Relaxed structures: Fm-3m Rb2Te(110) on P4mm BaTiO3(210)

2 cells of Rb2Te(110) on 3 of BaTiO3(210), with [001] along [1-20]; the film is strained by +4.7% and +0.9% in the plane and −2.0% along its normal. The learned potential PET-MAD placed the film on the substrate, for up to three pairs of terminations. DFT then relaxed up to 6 Å on each side of the interface, with the rest of the substrate held and the rest of the film rigid, and the same atoms of each slab alone.

The interface (33 Ba, 99 O, 24 Rb, 12 Te and 33 Ti atoms), relaxed in r2SCAN+rVV10:
201
Lattice="0 8.891 0 -12.1137 0 0 0 0 50.4" pbc="T T F"
O -10.15 1.147 7.508
O -6.112 1.147 7.508
O -2.075 1.147 7.508
Ba -8.103 5.435 7.64
Ba -4.065 5.435 7.64
Ba -0.027 5.435 7.64
O -8.145 2.899 8.296
O -4.107 2.899 8.296
O -0.069 2.899 8.296
O -10.139 7.042 8.362
O -6.101 7.042 8.362
O -2.063 7.042 8.362
Ti -10.059 2.573 8.485
Ti -6.021 2.573 8.485
Ti -1.983 2.573 8.485
Ba -12.102 0.02 8.94
Ba -8.064 0.02 8.94
Ba -4.026 0.02 8.94
O -10.158 4.552 9.095
O -6.12 4.552 9.095
O -2.083 4.552 9.095
O -10.14 1.81 10.146
O -6.102 1.81 10.146
O -2.064 1.81 10.146
Ti -10.067 6.312 10.071
O -8.152 6.265 10.103
Ti -6.029 6.312 10.071
O -4.114 6.265 10.103
Ti -1.991 6.312 10.071
O -0.076 6.265 10.103
Ba -12.105 3.605 11.042
Ba -8.067 3.605 11.042
Ba -4.029 3.605 11.042
O -10.159 8.04 10.989
O -6.122 8.04 10.989
O -2.084 8.04 10.989
Ti -9.999 0.859 11.908
O -8.175 0.886 11.869
Ti -5.961 0.859 11.908
O -4.137 0.886 11.869
Ti -1.923 0.859 11.908
O -0.099 0.886 11.869
O -10.143 5.321 11.908
O -6.105 5.321 11.908
O -2.067 5.321 11.908
O -10.139 2.667 12.778
O -6.101 2.667 12.778
O -2.063 2.667 12.778
Ba -12.101 7.113 12.778
Ba -8.063 7.113 12.778
Ba -4.025 7.113 12.778
O -10.139 0 13.667
O -6.101 0 13.667
O -2.063 0 13.667
Ti -10.026 4.446 13.667
O -8.161 4.446 13.667
Ti -5.989 4.446 13.667
O -4.123 4.446 13.667
Ti -1.951 4.446 13.667
O -0.085 4.446 13.667
Ba -12.101 1.778 14.557
Ba -8.063 1.778 14.557
Ba -4.025 1.778 14.557
O -10.139 6.224 14.557
O -6.101 6.224 14.557
O -2.063 6.224 14.557
O -10.139 3.556 15.446
O -6.101 3.556 15.446
O -2.063 3.556 15.446
Ti -10.026 8.002 15.446
O -8.161 8.002 15.446
Ti -5.989 8.002 15.446
O -4.123 8.002 15.446
Ti -1.951 8.002 15.446
O -0.085 8.002 15.446
O -10.139 0.889 16.335
O -6.101 0.889 16.335
O -2.063 0.889 16.335
Ba -12.101 5.335 16.335
Ba -8.063 5.335 16.335
Ba -4.025 5.335 16.335
Ti -10.026 2.667 17.224
O -8.161 2.667 17.224
Ti -5.989 2.667 17.224
O -4.123 2.667 17.224
Ti -1.951 2.667 17.224
O -0.085 2.667 17.224
O -10.139 7.113 17.224
O -6.101 7.113 17.224
O -2.063 7.113 17.224
Ba -12.101 0 18.113
Ba -8.063 0 18.113
Ba -4.025 0 18.113
O -10.139 4.446 18.113
O -6.101 4.446 18.113
O -2.063 4.446 18.113
O -10.139 1.778 19.002
O -6.101 1.778 19.002
O -2.063 1.778 19.002
Ti -10.026 6.224 19.002
O -8.161 6.224 19.002
Ti -5.989 6.224 19.002
O -4.123 6.224 19.002
Ti -1.951 6.224 19.002
O -0.085 6.224 19.002
Ba -12.101 3.556 19.891
Ba -8.063 3.556 19.891
Ba -4.025 3.556 19.891
O -10.139 8.002 19.891
O -6.101 8.002 19.891
O -2.063 8.002 19.891
Ti -10.026 0.889 20.78
O -8.161 0.889 20.78
Ti -5.989 0.889 20.78
O -4.123 0.889 20.78
Ti -1.951 0.889 20.78
O -0.085 0.889 20.78
O -10.139 5.335 20.78
O -6.101 5.335 20.78
O -2.063 5.335 20.78
O -10.14 2.692 21.648
O -6.112 2.711 21.716
O -2.07 2.702 21.699
Ba -12.084 7.148 21.718
Ba -8.074 7.174 21.727
Ba -4.031 7.171 21.71
O -10.127 0.052 22.524
O -6.106 0.078 22.494
O -2.072 0.059 22.505
Ti -9.999 4.495 22.532
Ti -6.032 4.511 22.465
Ti -1.914 4.495 22.517
O -8.129 4.44 22.591
O -4.178 4.422 22.622
O -0.097 4.44 22.612
Ba -0.013 1.678 23.325
Ba -8.05 1.689 23.418
Ba -4.041 1.685 23.367
O -10.136 6.167 23.449
O -2.079 6.203 23.427
O -6.112 6.159 23.486
O -10.075 3.508 24.289
O -4.169 7.986 24.335
O -0.08 7.971 24.35
O -2.104 3.603 24.447
O -8.103 7.923 24.36
Ti -10.001 7.948 24.545
Ti -1.942 7.918 24.51
Ti -6.026 7.855 24.593
O -6.205 3.52 24.699
Ba -4.035 5.36 25.119
O -2.117 0.874 25.276
O -9.902 0.85 25.362
Ba -8.147 5.293 25.403
O -6.133 0.824 25.456
Ba 0.001 5.477 25.471
Ti -10.415 2.568 25.821
Ti -1.988 2.532 25.919
O -0.111 2.684 25.908
O -10.082 7.003 26.026
O -2.138 7.001 26.012
Ti -5.753 2.455 26.073
O -6.035 6.954 26.126
O -3.973 2.692 26.213
O -9.652 3.601 26.979
Rb -8.314 8.614 27.481
Rb -3.784 8.858 27.488
Te -6.732 3.01 28.502
Rb -4.276 5.486 28.548
Te -1.61 3.357 28.604
Rb -10.157 4.129 29.448
Rb -0.894 0.84 31.025
Te -9.878 7.516 31.162
Rb -6.875 0.819 31.306
Rb -0.997 5.582 31.334
Te -3.949 7.633 31.277
Rb -6.875 5.449 31.355
Rb -9.939 0.931 34.132
Rb -3.882 0.931 34.132
Te -6.91 3.134 34.132
Te -0.854 3.134 34.132
Rb -9.939 5.338 34.131
Rb -3.882 5.338 34.131
Rb -6.911 0.893 37.073
Rb -0.854 0.893 37.073
Rb -6.911 5.376 37.074
Rb -0.854 5.376 37.074
Te -9.939 7.58 37.074
Te -3.882 7.58 37.074
Rb -9.943 5.299 39.949
Rb -3.886 5.299 39.949
Rb -9.94 0.965 39.952
Rb -3.883 0.965 39.952
Te -6.92 3.133 40.108
Te -0.863 3.133 40.108
Te -9.947 7.578 42.733
Te -3.89 7.578 42.733
Rb -6.916 0.694 42.897
Rb -0.86 0.694 42.897
Rb -6.915 5.566 42.9
Rb -0.859 5.566 42.9

The strained slab of Fm-3m Rb2Te(110) alone (24 Rb and 12 Te atoms), relaxed in r2SCAN+rVV10:
36
Lattice="0 8.891 0 -12.1137 0 0 0 0 28" pbc="T T F"
Rb -9.944 1.117 6.703
Rb -3.887 1.117 6.703
Rb -9.946 5.134 6.704
Rb -3.889 5.134 6.704
Te -6.919 3.127 6.87
Te -0.862 3.127 6.87
Te -9.948 7.574 9.494
Te -3.891 7.574 9.494
Rb -6.911 5.408 9.649
Rb -0.855 5.408 9.649
Rb -6.914 0.847 9.652
Rb -0.857 0.847 9.652
Rb -9.941 0.925 12.529
Rb -3.884 0.925 12.529
Te -6.912 3.129 12.529
Te -0.855 3.129 12.529
Rb -9.941 5.333 12.528
Rb -3.884 5.333 12.528
Rb -6.912 0.888 15.47
Rb -0.855 0.888 15.47
Rb -6.912 5.371 15.471
Rb -0.855 5.371 15.471
Te -9.94 7.574 15.471
Te -3.883 7.574 15.471
Rb -9.941 0.96 18.349
Rb -3.885 0.96 18.349
Rb -9.944 5.293 18.346
Rb -3.887 5.293 18.346
Te -6.921 3.127 18.505
Te -0.864 3.127 18.505
Te -9.949 7.572 21.13
Te -3.892 7.572 21.13
Rb -6.918 0.688 21.294
Rb -0.861 0.688 21.294
Rb -6.917 5.561 21.297
Rb -0.86 5.561 21.297

The interface (33 Ba, 99 O, 24 Rb, 12 Te and 33 Ti atoms), relaxed in r2SCAN+rVV10:
201
Lattice="0 8.891 0 -12.1137 0 0 0 0 50.4" pbc="T T F"
O -8.236 2.6 7.13
O -4.198 2.6 7.13
O -0.16 2.6 7.13
Ti -10.056 2.871 7.562
Ti -6.018 2.871 7.562
Ti -1.98 2.871 7.562
O -10.118 7.292 7.574
O -6.081 7.292 7.574
O -2.043 7.292 7.574
Ba -8.084 8.812 8.211
Ba -4.046 8.812 8.211
Ba -0.008 8.812 8.211
O -10.139 4.438 8.309
O -6.101 4.438 8.309
O -2.063 4.438 8.309
O -10.162 1.781 8.964
O -6.124 1.781 8.964
O -2.086 1.781 8.964
Ti -10.031 6.333 9.019
Ti -5.993 6.333 9.019
Ti -1.955 6.333 9.019
O -8.168 6.262 9.244
O -4.13 6.262 9.244
O -0.092 6.262 9.244
O -10.164 8.058 10.121
O -6.126 8.058 10.121
O -2.088 8.058 10.121
Ba -12.109 3.646 10.151
Ba -8.071 3.646 10.151
Ba -4.033 3.646 10.151
O -8.183 0.906 10.915
O -4.145 0.906 10.915
O -0.107 0.906 10.915
Ti -10.019 0.82 11.052
Ti -5.981 0.82 11.052
Ti -1.944 0.82 11.052
O -10.146 5.273 11.065
O -6.108 5.273 11.065
O -2.07 5.273 11.065
O -10.153 2.625 11.838
O -6.115 2.625 11.838
O -2.077 2.625 11.838
Ba -12.102 7.054 11.833
Ba -8.065 7.054 11.833
Ba -4.027 7.054 11.833
O -10.139 0 12.765
O -6.101 0 12.765
O -2.063 0 12.765
Ti -10.026 4.446 12.765
O -8.161 4.446 12.765
Ti -5.989 4.446 12.765
O -4.123 4.446 12.765
Ti -1.951 4.446 12.765
O -0.085 4.446 12.765
Ba -12.101 1.778 13.654
Ba -8.063 1.778 13.654
Ba -4.025 1.778 13.654
O -10.139 6.224 13.654
O -6.101 6.224 13.654
O -2.063 6.224 13.654
O -10.139 3.556 14.543
O -6.101 3.556 14.543
O -2.063 3.556 14.543
Ti -10.026 8.002 14.543
O -8.161 8.002 14.543
Ti -5.989 8.002 14.543
O -4.123 8.002 14.543
Ti -1.951 8.002 14.543
O -0.085 8.002 14.543
O -10.139 0.889 15.433
O -6.101 0.889 15.433
O -2.063 0.889 15.433
Ba -12.101 5.335 15.433
Ba -8.063 5.335 15.433
Ba -4.025 5.335 15.433
Ti -10.026 2.667 16.322
O -8.161 2.667 16.322
Ti -5.989 2.667 16.322
O -4.123 2.667 16.322
Ti -1.951 2.667 16.322
O -0.085 2.667 16.322
O -10.139 7.113 16.322
O -6.101 7.113 16.322
O -2.063 7.113 16.322
Ba -12.101 0 17.211
Ba -8.063 0 17.211
Ba -4.025 0 17.211
O -10.139 4.446 17.211
O -6.101 4.446 17.211
O -2.063 4.446 17.211
O -10.139 1.778 18.1
O -6.101 1.778 18.1
O -2.063 1.778 18.1
Ti -10.026 6.224 18.1
O -8.161 6.224 18.1
Ti -5.989 6.224 18.1
O -4.123 6.224 18.1
Ti -1.951 6.224 18.1
O -0.085 6.224 18.1
Ba -12.101 3.556 18.989
Ba -8.063 3.556 18.989
Ba -4.025 3.556 18.989
O -10.139 8.002 18.989
O -6.101 8.002 18.989
O -2.063 8.002 18.989
Ti -10.026 0.889 19.878
O -8.161 0.889 19.878
Ti -5.989 0.889 19.878
O -4.123 0.889 19.878
Ti -1.951 0.889 19.878
O -0.085 0.889 19.878
O -10.139 5.335 19.878
O -6.101 5.335 19.878
O -2.063 5.335 19.878
O -10.146 2.687 20.774
O -6.105 2.69 20.775
O -2.068 2.694 20.772
Ba -12.098 7.142 20.782
Ba -8.065 7.143 20.785
Ba -4.033 7.143 20.784
O -10.14 0.03 21.622
O -6.107 0.036 21.622
O -2.069 0.042 21.629
Ti -10.003 4.487 21.619
Ti -5.975 4.484 21.618
Ti -1.932 4.48 21.603
O -8.169 4.444 21.695
O -4.135 4.447 21.699
O -0.098 4.449 21.695
Ba -12.099 1.726 22.513
Ba -8.072 1.737 22.525
Ba -4.044 1.727 22.517
O -10.156 6.182 22.539
O -6.122 6.185 22.542
O -2.086 6.193 22.538
O -8.148 7.971 23.432
O -4.119 7.964 23.419
O -0.085 7.959 23.412
O -10.138 3.552 23.467
O -6.103 3.554 23.472
O -2.059 3.568 23.451
Ti -10.046 7.943 23.504
Ti -6.029 7.934 23.505
Ti -1.983 7.921 23.488
O -10.174 0.793 24.416
O -6.12 0.8 24.429
O -2.085 0.807 24.45
Ba -12.085 5.327 24.451
Ba -8.06 5.313 24.507
Ba -4.025 5.321 24.455
Ti -1.977 2.711 25.049
Ti -10.079 2.724 25.098
Ti -6.008 2.716 25.097
O -10.135 7.127 25.142
O -6.1 7.127 25.147
O -2.06 7.119 25.141
O -8.174 2.432 25.27
O -4.118 2.465 25.252
O -0.074 2.463 25.256
Ba -8.097 8.838 26.026
Ba -4.067 8.761 25.995
Ba -0.012 8.758 25.991
O -2.108 4.026 26.232
O -10.154 4.098 26.212
O -6.17 4.073 26.226
Rb -4.094 3.821 28.091
Rb -0.091 3.808 28.082
Rb -8.13 3.251 28.183
Te -10.533 0.604 28.838
Te -5.703 0.594 28.831
Rb -8.124 6.996 29.108
Te -2.061 4.664 31.426
Rb -11.354 7.054 31.481
Rb -4.881 7.051 31.483
Rb -11.089 2.589 31.743
Rb -5.139 2.58 31.739
Te -8.11 4.753 31.663
Te -11.143 0.218 34.516
Te -5.087 0.218 34.516
Rb -8.116 2.422 34.515
Rb -2.059 2.422 34.515
Rb -8.115 6.905 34.515
Rb -2.058 6.905 34.515
Rb -11.144 2.46 37.457
Rb -5.087 2.46 37.457
Te -8.115 4.663 37.458
Te -2.058 4.663 37.458
Rb -11.144 6.868 37.457
Rb -5.087 6.868 37.457
Rb -8.119 2.382 40.332
Rb -2.062 2.382 40.332
Rb -8.116 6.94 40.336
Rb -2.059 6.94 40.336
Te -11.153 0.216 40.492
Te -5.096 0.216 40.492
Te -8.123 4.661 43.117
Te -2.067 4.661 43.117
Rb -11.148 2.65 43.284
Rb -5.092 2.65 43.284
Rb -11.15 6.668 43.281
Rb -5.093 6.668 43.281
